Relaxed structures: Fd-3m ZnGa2O4(100) on Pm-3m RbAu(100)

1 cell of ZnGa2O4(100) on 2 of RbAu(100), with [01-1] along [011]; the film is strained by −2.8% and −2.8% in the plane and +3.4% along its normal. The learned potential PET-MAD placed the film on the substrate, for up to three pairs of terminations. DFT then relaxed up to 6 Å on each side of the interface, with the rest of the substrate held and the rest of the film rigid, and the same atoms of each slab alone.

The interface (12 Au, 18 Ga, 36 O, 12 Rb and 9 Zn atoms), relaxed in r2SCAN+rVV10:
87
Lattice="4.0465 4.0465 0 -4.0465 4.0465 0 0 0 57.6" pbc="T T F"
Au 2.018 2.019 6.87
Rb 0.005 4.049 8.528
Rb -0.001 8.09 8.531
Au 2.018 6.073 10.524
Au 2.018 2.022 10.605
Rb 0 0 12.551
Rb 0 4.046 12.551
Au -2.023 2.023 14.574
Au 2.023 2.023 14.574
Rb 0 0 16.597
Rb 0 4.046 16.597
Au -2.023 2.023 18.62
Au 2.023 2.023 18.62
Rb 0 0 20.644
Rb 0 4.046 20.644
Au -2.023 2.023 22.667
Au 2.023 2.023 22.667
Rb 0 0 24.69
Rb 0 4.046 24.69
Au 2.163 2.271 26.691
Au 1.831 5.79 26.818
Rb -3.738 4.285 28.559
Rb -0.389 3.83 28.858
O -2.01 5.314 30.635
Au 1.807 5.062 30.699
O 0.578 6.839 30.851
Ga 2.786 2.843 31.084
Zn -2.572 4.096 31.99
O 2.331 2.996 33.062
O 0.465 4.81 33.196
Ga 2.349 4.984 33.232
O 0.275 1.03 33.317
O -1.565 2.904 33.318
Ga 0.404 2.97 33.387
Zn -0.639 5.938 34.271
O 2.459 5.034 35.235
O 0.286 2.838 35.311
Ga 0.35 0.887 35.369
Ga -1.679 2.936 35.366
O -1.747 4.88 35.505
O 0.42 7.042 35.5
Zn 1.384 3.962 36.458
O 0.419 0.828 37.385
O -1.743 2.997 37.383
Ga -1.675 4.948 37.517
Ga 0.348 6.971 37.517
O 2.441 2.851 37.65
O 0.281 5.022 37.652
Zn -0.663 1.912 38.593
O -1.601 5.016 39.537
O 0.275 6.903 39.535
Ga 2.372 2.924 39.667
Ga 0.349 4.948 39.67
O 0.421 2.994 39.801
O 2.299 4.878 39.802
Zn -2.688 3.936 40.744
O 2.303 2.997 41.685
O 0.419 4.875 41.687
Ga 0.348 2.925 41.819
Ga 2.372 4.948 41.82
O 0.281 0.975 41.954
O -1.606 2.851 41.952
Zn -0.663 5.959 42.895
O 0.275 2.857 43.837
O 2.445 5.016 43.839
Ga 0.349 0.902 43.972
Ga -1.675 2.924 43.97
O -1.747 4.878 44.105
O 0.421 7.041 44.103
Zn 1.312 3.985 45.033
O 0.414 0.813 45.991
O -1.742 2.994 45.992
Ga -1.667 4.965 46.104
Ga 0.381 6.95 46.122
O 2.479 2.913 46.177
O 0.269 5.043 46.282
Zn -0.771 1.805 47.187
O -1.675 5.13 48.041
Ga 2.348 3.052 48.087
O 0.436 2.916 48.312
O 0.225 6.913 48.336
Ga 0.209 4.923 48.476
O 2.142 4.88 48.483
Zn -2.671 4.154 49.449
Ga -0.121 2.549 50.138
O -0.711 4.209 50.213
O 0.365 1.025 50.74

The strained slab of Fd-3m ZnGa2O4(100) alone (18 Ga, 36 O and 9 Zn atoms), relaxed in r2SCAN+rVV10:
63
Lattice="4.0465 4.0465 0 -4.0465 4.0465 0 0 0 33.6" pbc="T T F"
O -1.682 5.078 6.815
O 3.448 4.212 7.339
Ga -1.188 6.598 7.414
Zn -2.71 4.157 8.09
O 0.581 4.897 9.063
Ga 2.515 4.94 9.074
O -1.552 2.887 9.226
O 2.289 2.937 9.235
O 0.354 1.104 9.508
Ga 0.377 3.071 9.462
Zn -0.555 5.872 10.358
O 2.457 5.06 11.265
Ga 0.344 0.938 11.441
Ga -1.706 2.923 11.417
O 0.246 2.93 11.368
O -1.74 4.881 11.558
O 0.417 7.061 11.553
Zn 1.409 4.002 12.509
O 0.42 0.844 13.441
O -1.742 3.014 13.439
Ga -1.673 4.964 13.573
Ga 0.35 6.988 13.573
O 2.442 2.868 13.706
O 0.283 5.038 13.708
Zn -0.662 1.929 14.649
O -1.6 5.033 15.593
O 0.277 6.92 15.591
Ga 2.373 2.94 15.724
Ga 0.351 4.965 15.726
O 0.423 3.01 15.857
O 2.3 4.895 15.858
Zn -2.687 3.953 16.801
O 2.305 3.014 17.741
O 0.42 4.891 17.743
Ga 0.35 2.941 17.875
Ga 2.373 4.964 17.876
O 0.283 0.992 18.01
O -1.604 2.868 18.009
Zn -0.662 5.975 18.951
O 0.277 2.873 19.893
O 2.447 5.033 19.895
Ga 0.351 0.918 20.028
Ga -1.673 2.94 20.026
O -1.746 4.895 20.161
O 0.423 7.057 20.159
Zn 1.314 4.001 21.089
O 0.416 0.829 22.047
O -1.74 3.01 22.048
O 2.481 2.929 22.233
Ga -1.665 4.981 22.16
Ga 0.383 6.966 22.178
O 0.271 5.059 22.338
Zn -0.77 1.821 23.243
Ga 2.349 3.068 24.143
O -1.674 5.147 24.098
O 0.437 2.933 24.368
O 0.227 6.93 24.393
Ga 0.211 4.94 24.532
O 2.144 4.896 24.539
Zn -2.67 4.17 25.505
Ga -0.12 2.565 26.194
O -0.709 4.225 26.27
O 0.367 1.042 26.797

The interface (12 Au, 18 Ga, 36 O, 12 Rb and 9 Zn atoms), relaxed in r2SCAN+rVV10:
87
Lattice="4.0465 4.0465 0 -4.0465 4.0465 0 0 0 57.6" pbc="T T F"
Au 2.018 2.019 6.901
Rb 0.005 4.049 8.559
Rb -0.001 8.09 8.562
Au 2.018 2.022 10.635
Au 2.018 6.073 10.555
Rb 0 0 12.582
Rb 0 4.046 12.582
Au -2.023 2.023 14.605
Au 2.023 2.023 14.605
Rb 0 0 16.628
Rb 0 4.046 16.628
Au -2.023 2.023 18.651
Au 2.023 2.023 18.651
Rb 0 0 20.675
Rb 0 4.046 20.675
Au -2.023 2.023 22.698
Au 2.023 2.023 22.698
Rb 0 0 24.721
Rb 0 4.046 24.721
Au -2.183 5.889 26.723
Au -1.844 2.241 26.808
Rb 3.774 3.825 28.679
Rb 0.266 4.312 28.774
O -1.079 6.021 30.638
Au -1.671 2.695 30.668
O -0.229 1.13 31.066
Ga -2.416 4.909 31.166
Zn 0.25 6.268 31.994
Ga -0.545 1.305 33.007
O -0.363 3.208 33.078
O -2.557 5.395 33.054
O 1.528 5.247 33.21
O -0.633 7.447 33.306
Ga 1.469 3.272 33.35
Zn -1.437 4.305 34.245
O -0.586 1.252 35.141
O 1.603 3.425 35.255
Ga 1.538 5.391 35.301
Ga -0.476 7.419 35.312
O -2.581 3.285 35.441
O -0.408 5.457 35.443
Zn 0.481 2.302 36.388
O 1.47 5.453 37.32
O -0.415 7.331 37.321
Ga -2.508 3.357 37.454
Ga -0.485 5.381 37.454
O -0.552 3.431 37.589
O -2.439 5.307 37.587
Zn 2.55 4.368 38.529
O -2.435 3.426 39.473
O -0.558 5.313 39.471
Ga -0.484 3.358 39.607
Ga -2.508 5.38 39.604
O -0.412 1.404 39.738
O 1.465 3.288 39.739
Zn 0.525 6.392 40.681
O -0.415 3.284 41.624
O -2.577 5.453 41.622
Ga -0.485 1.335 41.756
Ga 1.538 3.357 41.756
O 1.607 5.307 41.889
O -0.552 7.478 41.891
Zn -1.497 4.368 42.832
O -0.558 1.266 43.774
O 1.612 3.426 43.776
Ga 1.538 5.38 43.907
Ga -0.484 7.404 43.909
O -2.581 3.288 44.041
O -0.412 5.45 44.04
Zn 0.467 2.404 44.97
O 1.465 5.449 45.924
O -0.413 7.315 45.939
Ga -0.47 5.359 46.045
Ga -2.491 3.349 46.061
O -2.431 5.333 46.095
O -0.573 3.457 46.22
Zn 2.454 4.303 47.132
Ga -2.595 5.493 47.981
O -2.489 3.521 48.053
O -0.632 5.365 48.195
O -0.44 1.353 48.297
O 1.356 3.271 48.351
Ga -0.551 3.416 48.492
Zn 0.188 6.783 49.22
Ga -0.712 1.255 50.244
O -0.958 2.981 50.306
O 3.665 3.677 50.71

The strained slab of Fd-3m ZnGa2O4(100) alone (18 Ga, 36 O and 9 Zn atoms), relaxed in r2SCAN+rVV10:
63
Lattice="4.0465 4.0465 0 -4.0465 4.0465 0 0 0 33.6" pbc="T T F"
O -0.607 5.396 6.799
O 0.259 0.267 7.323
Ga -2.127 4.903 7.397
Zn 0.314 6.423 8.075
O -0.424 3.133 9.048
Ga -0.468 1.198 9.059
O 1.585 5.265 9.211
O -2.511 5.471 9.219
Ga 1.402 3.336 9.448
O -0.678 7.406 9.493
Zn -1.4 4.268 10.343
O -0.587 1.256 11.249
O 1.543 3.467 11.354
Ga 1.55 5.419 11.402
Ga -0.511 7.415 11.426
O -2.588 3.296 11.538
O -0.408 5.453 11.543
Zn 0.47 2.304 12.494
O 1.463 5.458 13.424
O -0.421 7.336 13.425
Ga -2.515 3.362 13.558
Ga -0.492 5.386 13.558
O -0.559 3.436 13.693
O -2.446 5.312 13.691
Zn 2.543 4.373 14.633
O -2.441 3.431 15.578
O -0.565 5.318 15.576
Ga -0.491 3.363 15.711
Ga -2.515 5.385 15.708
O -0.419 1.409 15.842
O 1.459 3.293 15.843
Zn 0.518 6.397 16.785
O -0.421 3.289 17.728
O -2.583 5.458 17.726
Ga -0.492 1.339 17.86
Ga 1.532 3.362 17.86
O 1.601 5.312 17.993
O -0.559 7.483 17.995
Zn -1.504 4.373 18.936
O -0.565 1.271 19.878
O 1.605 3.431 19.88
Ga 1.532 5.385 20.011
Ga -0.491 7.409 20.013
O -2.588 3.293 20.145
O -0.419 5.455 20.144
Zn 0.461 2.409 21.074
O 1.458 5.454 22.028
O -0.42 7.32 22.043
Ga -0.477 5.364 22.149
Ga -2.498 3.354 22.165
O -2.438 5.338 22.199
O -0.579 3.462 22.324
Zn 2.448 4.308 23.236
Ga 1.445 1.452 24.085
O -2.496 3.526 24.157
O -0.638 5.37 24.299
O -0.446 1.357 24.401
O 1.35 3.276 24.455
Ga -0.557 3.421 24.596
Zn 0.182 6.788 25.325
Ga -0.718 1.26 26.348
O -0.965 2.986 26.41
O 3.658 3.682 26.815

The interface (12 Au, 18 Ga, 36 O, 12 Rb and 9 Zn atoms), relaxed in r2SCAN+rVV10:
87
Lattice="4.0465 4.0465 0 -4.0465 4.0465 0 0 0 60.48" pbc="T T F"
Rb 0.006 8.079 7.228
Au -2.017 2.019 9.011
Au 2.012 2.031 9.011
Rb -0.004 4.046 10.909
Rb 0 8.088 11.048
Au -2.023 2.023 12.98
Au 2.023 2.023 12.98
Rb 0 0 15.003
Rb 0 4.046 15.003
Au -2.023 2.023 17.026
Au 2.023 2.023 17.026
Rb 0 0 19.049
Rb 0 4.046 19.049
Au -2.023 2.023 21.073
Au 2.023 2.023 21.073
Rb 0 0 23.096
Rb 0 4.046 23.096
Au -2.023 2.023 25.119
Au 2.023 2.023 25.119
Rb 0.011 4.088 27.024
Rb -0.018 8.045 27.147
Au 1.911 1.999 28.868
Au -1.915 2.065 28.87
Rb 0.024 4.18 30.944
O -0.641 2.938 33.343
O 0.56 5.515 33.334
Ga -2.068 2.207 33.967
Zn -0.051 4.236 34.559
O -1.025 1.092 35.524
O -3.125 3.33 35.519
Ga 0.91 1.205 35.792
O 1.066 3.137 35.84
Ga 3.034 3.219 35.795
O -1.168 5.333 35.836
Zn -2.076 2.213 36.839
O 1.016 1.271 37.758
O 2.929 3.15 37.759
Ga 0.967 3.231 37.882
Ga -1.07 5.238 37.882
O -0.987 3.296 38.011
O 0.884 5.174 38.011
Zn -0.051 0.189 38.987
O 0.891 3.296 39.898
O -0.993 5.173 39.9
Ga -1.064 3.223 40.032
Ga 0.96 5.246 40.032
O -1.13 1.274 40.167
O -3.017 3.149 40.165
Zn 1.971 2.21 41.108
O -1.137 3.155 42.05
O 1.034 5.315 42.052
Ga -1.062 1.2 42.185
Ga -3.086 3.222 42.182
O 0.887 1.13 42.317
O 3.056 3.292 42.316
Zn -0.053 4.234 43.26
O -0.993 1.126 44.202
O -3.155 3.296 44.2
Ga 0.96 1.199 44.335
Ga 2.983 3.223 44.334
O 1.029 3.149 44.467
O -1.13 5.32 44.469
Zn -2.075 2.211 45.41
O 1.034 1.268 46.354
O 2.91 3.155 46.352
Ga 0.96 3.222 46.485
Ga -1.062 5.247 46.487
O -0.991 3.292 46.618
O 0.887 5.177 46.62
Zn -0.099 0.237 47.548
O 0.893 3.292 48.507
O -0.998 5.158 48.506
Ga -1.031 3.202 48.637
Ga 0.968 5.263 48.619
O -2.979 3.211 48.692
O -1.143 1.295 48.797
Zn 1.863 2.103 49.702
Ga -3.111 3.35 50.602
O 0.96 5.429 50.557
O 3.07 3.215 50.827
O -1.186 3.165 50.852
O 0.731 1.131 50.998
Ga 2.844 5.222 50.991
Zn -0.036 4.452 51.964
Ga 2.514 2.847 52.653
O 1.924 4.507 52.728
O -1.047 5.37 53.256
